Relaxed point defects in B4C (Cm)

Each is one defect in a periodic cell, named by the atoms that it adds and removes. Nearby atoms may have rearranged, and its site needn't be the most stable one. Unless it was free, the lattice is the bulk crystal's, which may come from another functional.

Co in place of one B atom (B95C24Co, atomic moments summing to 1.9 μB), loosely relaxed in r2SCAN:
120
Lattice="-4.8624 0 8.8413 -8.7532 -5.5942 -0.0008 8.7532 -5.5942 0.0008" pbc="T T T"
B -4.379 -2.814 0.001
B 0.845 -9.738 0.53
B -3.467 -6.968 0.512
B 0.885 -7.029 0.524
B 5.242 -6.963 0.524
B -3.47 -4.23 0.519
B 0.881 -4.162 0.525
B 5.252 -4.237 0.522
B 0.851 -1.455 0.524
B -1.996 -9.303 1.337
B -1.966 -7.508 1.331
B -6.432 -6.515 1.341
B -1.978 -3.694 1.334
B -2 -1.897 1.338
B -0.586 -10.284 1.424
B -4.916 -7.501 1.436
B -0.557 -6.504 1.426
B 2.387 -6.499 1.355
B -6.41 -4.674 1.357
B -0.561 -4.686 1.424
B 2.386 -4.698 1.351
B 3.81 -3.703 1.444
B -0.588 -0.913 1.427
B 3.807 -7.495 1.452
B -4.926 -3.711 1.453
B 0.904 -9.755 2.278
B -3.344 -6.971 2.289
B 0.947 -7.016 2.274
B 5.33 -6.968 2.277
B -3.363 -4.231 2.294
B 0.945 -4.175 2.275
B 5.332 -4.227 2.276
B 0.898 -1.437 2.277
Co -5.001 -5.682 2.577
B -2.531 -8.411 2.795
B 1.82 -5.595 2.797
B -2.539 -2.785 2.794
B -4.323 -8.401 2.925
B -8.778 -5.595 2.91
B -7.033 -5.592 2.879
B 0.02 -5.597 2.904
B -4.326 -2.793 2.924
C 1.073 -8.384 3.104
C -3.208 -5.585 3.072
C 5.453 -5.596 3.102
C 1.074 -2.805 3.103
B -0.262 -8.384 3.597
B 4.109 -5.599 3.58
B -0.263 -2.81 3.593
C -1.602 -8.396 4.094
C -6.073 -5.59 4.129
C 2.77 -5.594 4.084
C -1.604 -2.797 4.09
B -6.797 -8.39 4.419
C -5.066 -8.384 4.395
C -9.473 -5.596 4.403
B -2.473 -5.6 4.428
C -0.707 -5.594 4.397
B -6.799 -2.801 4.421
C -5.067 -2.804 4.397
B -2.441 -0.004 4.431
B -1.563 -7.028 4.948
B 2.82 -6.958 4.945
B -5.92 -6.935 4.927
B -5.922 -4.251 4.926
B -1.563 -4.166 4.949
B 2.824 -4.233 4.942
B -1.566 -9.755 4.956
B -1.562 -1.44 4.954
B -4.425 -9.291 5.768
B -7.373 -7.482 5.846
B -4.426 -7.487 5.761
B -8.804 -6.498 5.768
B -0.05 -6.496 5.766
B -8.804 -4.697 5.766
B -0.05 -4.699 5.765
B -4.427 -3.705 5.763
B 1.378 -3.707 5.849
B -4.427 -1.902 5.767
B -3.007 -10.282 5.862
B 1.375 -7.483 5.85
B -3.009 -6.508 5.855
B -3.011 -4.684 5.853
B -7.375 -3.707 5.851
B -3.006 -0.911 5.864
B -1.488 -9.769 6.701
B -5.861 -6.969 6.687
B -1.485 -7.019 6.693
B 2.888 -6.969 6.692
B -5.861 -4.222 6.686
B -1.486 -4.176 6.694
B 2.893 -4.222 6.689
B -1.485 -1.424 6.7
B -4.989 -8.39 7.207
B -9.361 -5.596 7.216
B -0.613 -5.597 7.213
B -4.993 -2.799 7.208
B -6.781 -8.398 7.315
B -11.16 -5.596 7.331
B -2.408 -5.598 7.322
B -6.784 -2.795 7.319
C -1.358 -8.394 7.525
C -5.719 -5.596 7.516
C 3.017 -5.593 7.52
C -1.355 -2.8 7.523
B -2.704 -8.39 7.992
B -7.063 -5.594 7.978
B 1.669 -5.601 7.985
B -2.704 -2.807 7.981
C -4.042 -8.39 8.502
C -8.398 -5.598 8.5
C 0.333 -5.601 8.506
C -4.041 -2.802 8.498
B -9.233 -8.392 8.835
C -7.498 -8.401 8.804
C -11.896 -5.593 8.82
B -4.851 -5.596 8.835
C -3.119 -5.595 8.818
B 3.886 -5.594 8.838
C -7.505 -2.794 8.808

Co in place of one B atom (B95C24Co, charge +2, atomic moments summing to 2 μB), loosely relaxed in r2SCAN:
120
Lattice="-4.8624 0 8.8413 -8.7532 -5.5942 -0.0008 8.7532 -5.5942 0.0008" pbc="T T T"
B 0.008 -5.595 0.001
B 8.743 -5.593 0.002
B 0.843 -9.723 0.519
B -3.476 -6.965 0.508
B 0.883 -7.026 0.529
B 5.245 -6.956 0.534
B -3.476 -4.224 0.504
B 0.881 -4.161 0.528
B 5.251 -4.232 0.533
B 0.843 -1.462 0.52
B -1.963 -7.493 1.35
B -6.441 -6.516 1.342
B -6.441 -4.675 1.341
B -1.957 -3.688 1.345
B -0.577 -10.27 1.443
B -2.001 -9.291 1.359
B -4.915 -7.498 1.439
B -0.556 -6.498 1.437
B 2.384 -6.497 1.363
B -0.555 -4.686 1.433
B 2.385 -4.696 1.357
B -4.916 -3.692 1.442
B -2.002 -1.896 1.355
B -0.577 -0.912 1.442
B 3.807 -7.488 1.459
B 3.806 -3.702 1.457
B 0.909 -9.736 2.282
B -3.382 -6.982 2.31
B 0.947 -7.012 2.282
B 5.332 -6.958 2.285
B -3.365 -4.211 2.306
B 0.947 -4.172 2.28
B 5.331 -4.229 2.285
B 0.909 -1.448 2.28
Co -4.956 -5.594 2.463
B -2.539 -8.41 2.821
B -6.994 -5.593 2.826
B 1.823 -5.591 2.805
B -2.536 -2.775 2.819
B -4.33 -8.411 2.947
B -8.766 -5.596 2.931
B 0.027 -5.591 2.914
B -4.331 -2.778 2.948
C 1.077 -8.386 3.11
C -3.153 -5.589 3.062
C 5.448 -5.596 3.112
C 1.077 -2.801 3.107
B -0.259 -8.371 3.607
B 4.105 -5.591 3.602
B -0.258 -2.812 3.608
C -1.601 -8.39 4.102
C -6.05 -5.592 4.118
C 2.765 -5.59 4.095
C -1.6 -2.791 4.103
B -6.802 -8.393 4.422
C -5.076 -8.386 4.403
B -11.191 -5.592 4.436
C -9.466 -5.59 4.414
B -2.435 -5.594 4.442
C -0.698 -5.586 4.403
B -6.799 -2.794 4.422
C -5.071 -2.796 4.405
B -5.909 -6.944 4.929
B -5.896 -4.238 4.928
B -1.562 -9.749 4.962
B -1.558 -7.036 4.964
B 2.818 -6.949 4.954
B -1.553 -4.152 4.962
B 2.819 -4.232 4.953
B -1.559 -1.435 4.962
B -4.427 -9.286 5.773
B -7.375 -7.465 5.849
B -4.423 -7.48 5.765
B -8.805 -6.493 5.775
B -0.049 -6.495 5.774
B -8.803 -4.693 5.773
B -0.047 -4.69 5.777
B -7.372 -3.719 5.85
B -4.42 -3.703 5.771
B -4.427 -1.899 5.771
B -3.003 -10.274 5.867
B 1.376 -7.486 5.851
B -3.007 -6.506 5.855
B -3.007 -4.678 5.856
B 1.378 -3.698 5.856
B -3.005 -0.906 5.87
B -1.485 -9.763 6.708
B -5.856 -6.96 6.696
B -1.482 -7.014 6.705
B 2.886 -6.967 6.7
B -5.855 -4.223 6.695
B -1.483 -4.17 6.705
B 2.892 -4.214 6.7
B -1.485 -1.421 6.706
B -4.99 -8.383 7.214
B -9.359 -5.592 7.222
B -0.614 -5.593 7.223
B -4.992 -2.797 7.215
B -6.778 -8.383 7.324
B -11.155 -5.593 7.337
B -2.412 -5.592 7.33
B -6.778 -2.802 7.325
C -1.352 -8.389 7.529
C -5.715 -5.591 7.519
C 3.016 -5.588 7.529
C -1.356 -2.794 7.53
B -2.706 -8.375 7.974
B -7.061 -5.594 7.977
B 1.666 -5.598 7.986
B -2.708 -2.811 7.976
C -4.039 -8.381 8.501
C -8.397 -5.594 8.51
C 0.333 -5.598 8.516
C -4.042 -2.803 8.501
C -7.506 -8.385 8.815
C -11.904 -5.591 8.819
C -3.123 -5.594 8.823
B -9.234 -2.795 8.835
C -7.503 -2.801 8.816
B -0.48 -2.799 8.836

Co in place of one B atom (B95C24Co, charge +4, atomic moments summing to 3.6 μB), loosely relaxed in r2SCAN:
120
Lattice="-4.8624 0 8.8413 -8.7532 -5.5942 -0.0008 8.7532 -5.5942 0.0008" pbc="T T T"
B 0.841 -9.725 0.514
B -3.477 -6.965 0.494
B 0.878 -7.031 0.522
B 5.236 -6.961 0.529
B -3.48 -4.232 0.491
B 0.877 -4.165 0.522
B 5.241 -4.236 0.526
B 0.843 -1.47 0.515
B -2.006 -9.297 1.349
B -1.962 -7.497 1.338
B -6.445 -6.516 1.338
B -6.442 -4.683 1.338
B -1.957 -3.694 1.333
B -2.009 -1.9 1.347
B -0.581 -10.272 1.439
B -4.92 -7.495 1.433
B -0.561 -6.501 1.431
B 2.379 -6.506 1.358
B -0.559 -4.692 1.427
B 2.381 -4.699 1.35
B -4.915 -3.705 1.438
B -0.581 -0.921 1.438
B 3.801 -7.493 1.456
B 3.801 -3.709 1.453
B 0.906 -9.735 2.274
B -3.381 -6.977 2.303
B 0.943 -7.018 2.276
B 5.329 -6.96 2.28
B -3.372 -4.222 2.302
B 0.943 -4.177 2.275
B 5.325 -4.234 2.28
B 0.905 -1.456 2.275
Co -4.962 -5.606 2.505
B -2.543 -8.419 2.816
B -7.008 -5.597 2.818
B 1.817 -5.597 2.802
B -2.539 -2.777 2.815
B -4.335 -8.418 2.937
B -8.776 -5.601 2.925
B 0.023 -5.597 2.906
B -4.332 -2.776 2.941
C -3.132 -5.594 3.048
C 1.074 -8.39 3.103
C 5.443 -5.598 3.105
C 1.073 -2.806 3.099
B -0.267 -8.369 3.588
B 4.095 -5.597 3.584
B -0.267 -2.823 3.587
C -1.608 -8.394 4.093
C -6.082 -5.595 4.117
C 2.757 -5.596 4.091
C -1.606 -2.799 4.097
C -5.082 -8.391 4.388
B 1.949 -8.392 4.407
C -9.474 -5.596 4.402
B -2.427 -5.598 4.431
C -0.699 -5.589 4.392
B 6.308 -5.597 4.425
C -5.076 -2.8 4.391
B 1.946 -2.806 4.406
B -5.909 -6.949 4.918
B 2.817 -6.95 4.944
B -5.89 -4.242 4.917
B 2.817 -4.244 4.942
B -1.565 -1.447 4.95
B -1.567 -9.746 4.952
B -1.554 -7.046 4.955
B -1.55 -4.15 4.954
B -4.436 -9.278 5.762
B -7.371 -7.48 5.845
B -4.426 -7.499 5.754
B 1.382 -7.504 5.849
B -8.814 -6.486 5.764
B -0.054 -6.493 5.767
B -8.815 -4.706 5.763
B -0.052 -4.708 5.771
B -7.367 -3.717 5.847
B -4.422 -3.697 5.76
B -4.434 -1.918 5.76
B -2.999 -10.29 5.869
B -2.999 -6.496 5.852
B -2.999 -4.695 5.856
B 1.384 -3.689 5.855
B -3.001 -0.899 5.87
B -1.488 -9.761 6.708
B -5.854 -6.957 6.698
B -1.48 -7.025 6.706
B 2.888 -6.97 6.701
B -5.85 -4.235 6.696
B -1.482 -4.171 6.707
B 2.894 -4.226 6.699
B -1.486 -1.43 6.708
B -4.99 -8.388 7.219
B -9.362 -5.595 7.224
B -0.613 -5.6 7.228
B -4.989 -2.804 7.218
B -6.775 -8.387 7.331
B -11.155 -5.594 7.344
B -2.411 -5.597 7.337
B -6.774 -2.81 7.33
C -1.353 -8.394 7.525
C -5.708 -5.596 7.509
C 3.014 -5.595 7.523
C -1.35 -2.796 7.524
B -2.706 -8.377 7.98
B -7.054 -5.599 7.976
B 1.665 -5.602 7.992
B -2.705 -2.819 7.974
C -4.042 -8.386 8.499
C -8.395 -5.599 8.501
C 0.33 -5.603 8.519
C -4.04 -2.809 8.498
C -7.506 -8.39 8.812
C -11.905 -5.594 8.819
B -4.854 -5.599 8.837
C -3.126 -5.599 8.819
B 3.879 -5.597 8.837
B -9.234 -2.803 8.826
C -7.506 -2.806 8.811
B -0.479 -2.8 8.827

Co in place of one B atom (B95C24Co, charge -2), loosely relaxed in r2SCAN:
120
Lattice="-4.8624 0 8.8413 -8.7532 -5.5942 -0.0008 8.7532 -5.5942 0.0008" pbc="T T T"
B -4.363 -8.384 0.006
B 0.004 -5.594 0.008
B 8.728 -5.594 0.009
B -4.359 -2.8 0.001
B 0.836 -9.747 0.55
B -3.495 -6.954 0.534
B 0.874 -7.03 0.537
B 5.251 -6.952 0.537
B -3.492 -4.23 0.533
B 0.873 -4.155 0.536
B 5.252 -4.232 0.536
B 0.848 -1.436 0.545
B -2.002 -7.483 1.345
B -6.387 -6.532 1.34
B -6.394 -4.645 1.325
B -2.001 -3.706 1.346
B -0.599 -10.279 1.44
B -2.003 -9.29 1.351
B -4.963 -7.485 1.44
B -0.57 -6.5 1.442
B 2.384 -6.494 1.355
B -0.569 -4.683 1.439
B 2.384 -4.692 1.353
B -4.966 -3.693 1.43
B -2.001 -1.899 1.35
B -0.594 -0.909 1.442
B 3.814 -7.483 1.45
B 3.812 -3.697 1.454
B 0.897 -9.764 2.285
B 0.944 -7.014 2.284
B 5.328 -6.966 2.286
B -3.398 -6.929 2.316
B -3.39 -4.253 2.313
B 0.943 -4.17 2.284
B 5.327 -4.218 2.284
B 0.902 -1.422 2.283
Co -5.035 -5.571 2.457
B -2.562 -8.387 2.8
B 1.82 -5.592 2.802
B -2.563 -2.798 2.8
B -4.342 -8.388 2.922
B -8.742 -5.593 2.922
B -6.987 -5.593 2.903
B 0.019 -5.592 2.917
B -4.342 -2.798 2.92
C 1.072 -8.383 3.112
C -3.239 -5.591 3.096
C 5.467 -5.591 3.105
C 1.075 -2.802 3.112
B -0.272 -8.393 3.575
B 4.117 -5.594 3.567
B -0.269 -2.792 3.574
C -1.608 -8.387 4.094
C -6.036 -5.596 4.122
C 2.779 -5.592 4.086
C -1.606 -2.796 4.091
B -6.796 -8.382 4.429
C -5.069 -8.385 4.403
B -11.184 -5.594 4.43
C -9.461 -5.592 4.411
B -2.499 -5.593 4.431
C -0.71 -5.594 4.41
B -6.797 -2.807 4.429
C -5.07 -2.799 4.401
B 2.821 -6.959 4.949
B -5.914 -6.918 4.928
B -5.916 -4.273 4.928
B 2.825 -4.228 4.95
B -1.564 -9.747 4.96
B -1.564 -7.018 4.955
B -1.565 -4.167 4.953
B -1.558 -1.438 4.957
B -4.425 -9.289 5.775
B -4.423 -7.488 5.767
B -8.804 -6.495 5.779
B -0.052 -6.494 5.78
B -8.806 -4.693 5.778
B -0.052 -4.694 5.774
B -4.427 -3.702 5.767
B -4.427 -1.9 5.77
B -3.007 -10.281 5.86
B -7.367 -7.48 5.857
B 1.378 -7.484 5.857
B -3.008 -6.503 5.866
B -3.009 -4.681 5.861
B -7.368 -3.706 5.859
B 1.379 -3.703 5.859
B -3.006 -0.908 5.859
B -1.495 -9.764 6.709
B -5.858 -6.97 6.693
B -1.492 -7.016 6.704
B 2.892 -6.966 6.696
B -5.859 -4.216 6.692
B -1.49 -4.169 6.701
B 2.894 -4.22 6.697
B -1.491 -1.423 6.706
B -4.981 -8.389 7.214
B -9.373 -5.593 7.223
B -0.615 -5.591 7.221
B -4.984 -2.796 7.214
B -6.777 -8.399 7.327
B -11.183 -5.595 7.331
B -2.411 -5.594 7.327
B -6.778 -2.786 7.326
C -1.365 -8.386 7.535
C -5.726 -5.594 7.529
C 3.004 -5.593 7.523
C -1.359 -2.8 7.533
B -7.072 -5.592 7.992
B 1.663 -5.592 8.005
B -2.681 -8.439 8.099
B -2.687 -2.765 8.064
C -4.052 -8.392 8.519
C -8.409 -5.591 8.497
C 0.327 -5.591 8.516
C -4.048 -2.791 8.516
C -7.497 -8.409 8.814
C -11.93 -5.593 8.81
C -3.127 -5.591 8.824
C -7.495 -2.77 8.812

Co in place of one B atom (B95C24Co, charge -1, atomic moments summing to 1 μB), loosely relaxed in r2SCAN:
120
Lattice="-4.8624 0 8.8413 -8.7532 -5.5942 -0.0008 8.7532 -5.5942 0.0008" pbc="T T T"
B 0.846 -9.749 0.534
B -3.481 -6.969 0.513
B 0.88 -7.032 0.524
B 5.248 -6.956 0.524
B -3.476 -4.224 0.514
B 0.877 -4.16 0.523
B 5.255 -4.239 0.524
B 0.844 -1.443 0.53
B -1.998 -9.298 1.341
B -1.985 -7.498 1.329
B -6.399 -6.543 1.327
B 2.384 -6.497 1.349
B -6.395 -4.659 1.338
B 2.385 -4.698 1.345
B -1.985 -3.696 1.331
B -1.999 -1.896 1.34
B -0.59 -10.282 1.427
B -4.96 -7.508 1.412
B 3.814 -7.481 1.444
B -0.564 -6.504 1.427
B -0.564 -4.686 1.425
B -4.952 -3.689 1.423
B 3.817 -3.712 1.444
B -0.592 -0.908 1.428
B 0.905 -9.765 2.276
B 0.945 -7.017 2.274
B 5.33 -6.967 2.274
B -3.358 -6.94 2.296
B -3.362 -4.249 2.295
B 0.944 -4.173 2.273
B 5.331 -4.223 2.274
B 0.902 -1.428 2.273
Co -5.012 -5.611 2.493
B -2.547 -8.399 2.79
B 1.819 -5.594 2.793
B -2.548 -2.791 2.791
B -4.337 -8.385 2.914
B -8.757 -5.597 2.908
B -7.002 -5.595 2.893
B 0.019 -5.595 2.905
B -4.337 -2.804 2.915
C 1.073 -8.386 3.102
C -3.204 -5.593 3.069
C 5.457 -5.596 3.102
C 1.074 -2.804 3.101
B -0.266 -8.392 3.58
B 4.11 -5.596 3.571
B -0.265 -2.8 3.579
C -1.604 -8.393 4.087
C -6.049 -5.596 4.12
C 2.772 -5.595 4.08
C -1.604 -2.798 4.086
B -6.798 -8.388 4.419
C -5.07 -8.383 4.393
C -9.465 -5.595 4.4
B -2.486 -5.596 4.422
C -0.708 -5.596 4.398
B -6.798 -2.806 4.419
C -5.069 -2.808 4.394
B -2.434 -0.003 4.426
B -1.563 -7.024 4.945
B 2.821 -6.961 4.942
B -5.919 -6.927 4.922
B -5.917 -4.266 4.923
B -1.563 -4.168 4.945
B 2.823 -4.232 4.941
B -1.559 -1.44 4.95
B -1.562 -9.752 4.952
B -4.425 -9.29 5.765
B -7.371 -7.484 5.846
B -4.425 -7.489 5.757
B 1.377 -7.485 5.848
B -8.803 -6.498 5.768
B -0.05 -6.496 5.765
B -8.803 -4.696 5.767
B -0.05 -4.698 5.763
B -7.371 -3.707 5.848
B -4.426 -3.706 5.761
B -4.426 -1.904 5.764
B -3.006 -10.282 5.855
B -3.008 -6.506 5.854
B -3.008 -4.684 5.851
B 1.378 -3.707 5.85
B -3.005 -0.911 5.855
B -1.49 -9.768 6.699
B -5.86 -6.97 6.683
B -1.487 -7.016 6.69
B 2.89 -6.97 6.689
B -5.86 -4.221 6.684
B -1.487 -4.174 6.691
B 2.894 -4.221 6.688
B -1.488 -1.426 6.698
B -4.986 -8.39 7.205
B -9.367 -5.596 7.214
B -0.613 -5.595 7.21
B -4.988 -2.8 7.206
B -6.78 -8.398 7.315
B -11.171 -5.597 7.325
B -2.408 -5.597 7.319
B -6.781 -2.794 7.316
C -1.361 -8.39 7.521
C -5.723 -5.597 7.517
C 3.014 -5.594 7.514
C -1.358 -2.804 7.521
B -2.698 -8.404 8.014
B -7.067 -5.596 7.98
B 1.669 -5.599 7.982
B -2.696 -2.784 8.021
C -4.044 -8.394 8.504
C -8.404 -5.595 8.494
C 0.334 -5.598 8.502
C -4.045 -2.796 8.503
C -7.5 -8.406 8.802
C -11.906 -5.593 8.811
B -4.855 -5.597 8.836
C -3.123 -5.595 8.814
B 3.876 -5.595 8.839
B -9.235 -2.802 8.836
C -7.502 -2.785 8.804
B -0.477 -2.802 8.834

Co in place of one B atom (B95C24Co, charge +1, atomic moments summing to 2.6 μB), loosely relaxed in r2SCAN:
120
Lattice="-4.8624 0 8.8413 -8.7532 -5.5942 -0.0008 8.7532 -5.5942 0.0008" pbc="T T T"
B 0.84 -9.731 0.519
B -3.473 -6.97 0.509
B 0.881 -7.03 0.526
B 5.244 -6.959 0.528
B -3.471 -4.226 0.507
B 0.879 -4.166 0.524
B 5.249 -4.237 0.527
B 0.844 -1.462 0.518
B -2.001 -9.297 1.347
B -1.972 -7.5 1.342
B -6.439 -6.517 1.34
B -6.442 -4.678 1.34
B -1.968 -3.693 1.339
B -2.001 -1.899 1.343
B -0.585 -10.28 1.431
B -4.917 -7.499 1.439
B -0.56 -6.505 1.432
B 2.384 -6.5 1.355
B -0.559 -4.689 1.429
B 2.384 -4.7 1.351
B -4.916 -3.697 1.442
B 3.805 -3.705 1.45
B -0.584 -0.913 1.432
B 3.805 -7.49 1.45
B 0.902 -9.749 2.278
B -3.376 -6.982 2.296
B 0.946 -7.018 2.276
B 5.329 -6.965 2.28
B -3.366 -4.214 2.293
B 0.946 -4.176 2.276
B 5.329 -4.23 2.279
B 0.905 -1.445 2.276
Co -4.972 -5.595 2.496
B -2.539 -8.411 2.806
B -7.012 -5.596 2.842
B 1.822 -5.596 2.798
B -2.535 -2.783 2.804
B -4.332 -8.409 2.933
B -8.772 -5.6 2.917
B 0.024 -5.597 2.907
B -4.329 -2.789 2.934
C 1.073 -8.39 3.104
C -3.197 -5.595 3.077
C 5.449 -5.599 3.105
C 1.074 -2.805 3.103
B -0.262 -8.38 3.602
B 4.105 -5.597 3.59
B -0.26 -2.814 3.601
C -1.603 -8.396 4.096
C -6.025 -5.6 4.105
C 2.766 -5.596 4.088
C -1.602 -2.797 4.095
B -6.798 -8.393 4.418
C -5.069 -8.39 4.399
C -9.469 -5.597 4.406
B -2.455 -5.598 4.438
C -0.706 -5.595 4.397
B -6.799 -2.805 4.418
C -5.07 -2.803 4.398
B -2.44 -0.005 4.432
B 2.817 -6.958 4.947
B -5.912 -6.943 4.924
B -5.907 -4.253 4.922
B 2.82 -4.236 4.947
B -1.564 -9.755 4.957
B -1.562 -7.034 4.954
B -1.56 -4.161 4.953
B -1.561 -1.44 4.956
B -4.427 -9.293 5.771
B -7.372 -7.475 5.844
B -4.424 -7.488 5.762
B 1.374 -7.491 5.847
B -8.804 -6.5 5.769
B -0.05 -6.498 5.766
B -8.804 -4.7 5.768
B -0.049 -4.698 5.766
B -7.371 -3.72 5.844
B -4.425 -3.708 5.764
B -4.428 -1.905 5.767
B -3.006 -10.282 5.863
B -3.009 -6.509 5.856
B -3.009 -4.683 5.855
B 1.376 -3.704 5.851
B -3.007 -0.913 5.865
B -1.487 -9.769 6.703
B -5.859 -6.967 6.688
B -1.484 -7.019 6.697
B 2.885 -6.973 6.694
B -5.859 -4.228 6.685
B -1.484 -4.175 6.697
B 2.89 -4.22 6.693
B -1.486 -1.426 6.701
B -4.993 -8.39 7.209
B -9.361 -5.598 7.218
B -0.614 -5.597 7.214
B -4.994 -2.804 7.208
B -6.782 -8.391 7.318
B -11.158 -5.599 7.331
B -2.409 -5.597 7.326
B -6.782 -2.805 7.317
C -1.356 -8.395 7.525
C -5.719 -5.597 7.516
C 3.015 -5.595 7.521
C -1.357 -2.799 7.526
B -2.707 -8.381 7.974
B -7.063 -5.598 7.976
B 1.667 -5.601 7.982
B -2.708 -2.813 7.975
C -4.041 -8.386 8.498
C -8.399 -5.597 8.504
C 0.332 -5.6 8.507
C -4.044 -2.807 8.498
C -7.505 -8.395 8.809
C -11.903 -5.595 8.815
B -4.855 -5.599 8.838
C -3.123 -5.598 8.819
B 3.881 -5.598 8.836
B -9.238 -2.802 8.835
C -7.503 -2.797 8.809
B -0.483 -2.8 8.836

Co in place of one B atom (B95C24Co, charge +3, atomic moments summing to 2.8 μB), loosely relaxed in r2SCAN:
120
Lattice="-4.8624 0 8.8413 -8.7532 -5.5942 -0.0008 8.7532 -5.5942 0.0008" pbc="T T T"
B 0.01 -5.594 0.005
B 8.745 -5.593 0.001
B 0.843 -9.723 0.518
B -3.477 -6.964 0.506
B 0.882 -7.027 0.53
B 5.241 -6.955 0.536
B -3.478 -4.225 0.502
B 0.881 -4.161 0.53
B 5.249 -4.232 0.533
B 0.845 -1.463 0.52
B -1.961 -7.494 1.346
B -6.441 -6.514 1.343
B -6.441 -4.675 1.344
B -1.956 -3.688 1.343
B -0.578 -10.27 1.44
B -2.001 -9.292 1.357
B -4.916 -7.494 1.437
B -0.557 -6.499 1.438
B 2.383 -6.499 1.364
B -0.556 -4.686 1.434
B 2.386 -4.697 1.357
B -4.917 -3.697 1.444
B -2.004 -1.895 1.354
B -0.578 -0.914 1.439
B 3.805 -7.489 1.462
B 3.804 -3.701 1.458
B 0.908 -9.735 2.279
B -3.38 -6.979 2.306
B 0.946 -7.012 2.282
B 5.332 -6.957 2.285
B -3.369 -4.214 2.307
B 0.947 -4.172 2.281
B 5.331 -4.228 2.285
B 0.908 -1.448 2.279
Co -4.961 -5.599 2.475
B -2.54 -8.411 2.818
B -7 -5.592 2.824
B 1.822 -5.592 2.804
B -2.537 -2.774 2.817
B -4.331 -8.41 2.944
B -8.77 -5.596 2.927
B 0.029 -5.592 2.911
B -4.33 -2.776 2.946
C 1.076 -8.386 3.109
C -3.15 -5.59 3.056
C 5.445 -5.595 3.111
C 1.076 -2.8 3.105
B -0.264 -8.371 3.594
B 4.101 -5.588 3.594
B -0.263 -2.815 3.596
C -1.604 -8.393 4.099
C -6.055 -5.587 4.11
C 2.763 -5.588 4.095
C -1.603 -2.793 4.102
B -6.804 -8.388 4.414
C -5.079 -8.383 4.397
B 1.951 -8.385 4.416
C -9.466 -5.594 4.408
B -2.435 -5.598 4.434
C -0.702 -5.588 4.395
C -5.075 -2.792 4.399
B -2.44 -0.001 4.43
B -5.902 -6.938 4.924
B -5.89 -4.239 4.924
B -1.561 -9.749 4.958
B -1.555 -7.043 4.959
B 2.818 -6.942 4.953
B 2.818 -4.234 4.951
B -1.553 -4.148 4.958
B -1.559 -1.439 4.958
B -4.428 -9.277 5.772
B -4.432 -7.485 5.76
B -8.807 -6.49 5.772
B -0.057 -6.49 5.77
B -8.805 -4.706 5.769
B -0.047 -4.704 5.771
B -4.423 -3.689 5.766
B -4.433 -1.904 5.769
B -3.001 -10.282 5.866
B -7.37 -7.464 5.852
B 1.385 -7.494 5.859
B -3.001 -6.498 5.86
B -3.002 -4.696 5.861
B -7.368 -3.709 5.856
B 1.382 -3.682 5.862
B -2.998 -0.9 5.872
B -1.485 -9.761 6.711
B -5.855 -6.952 6.697
B -1.481 -7.021 6.707
B 2.889 -6.963 6.707
B -5.852 -4.228 6.701
B -1.482 -4.169 6.711
B 2.893 -4.212 6.705
B -1.485 -1.425 6.71
B -4.989 -8.378 7.219
B -9.359 -5.594 7.229
B -0.611 -5.599 7.23
B -4.989 -2.796 7.223
B -6.776 -8.376 7.331
B -11.153 -5.594 7.345
B -2.408 -5.597 7.341
B -6.774 -2.802 7.336
C -1.351 -8.393 7.53
C -5.711 -5.59 7.522
C 3.016 -5.584 7.529
C -1.349 -2.796 7.529
B -2.705 -8.378 7.981
B -7.057 -5.592 7.985
B 1.669 -5.593 7.996
B -2.703 -2.812 7.98
C -4.04 -8.381 8.503
C -8.396 -5.594 8.511
C 0.333 -5.599 8.518
C -4.038 -2.805 8.503
C -7.505 -8.384 8.817
C -11.901 -5.591 8.824
C -3.124 -5.595 8.826
B -9.235 -2.796 8.837
C -7.505 -2.8 8.819
B -0.479 -2.799 8.836
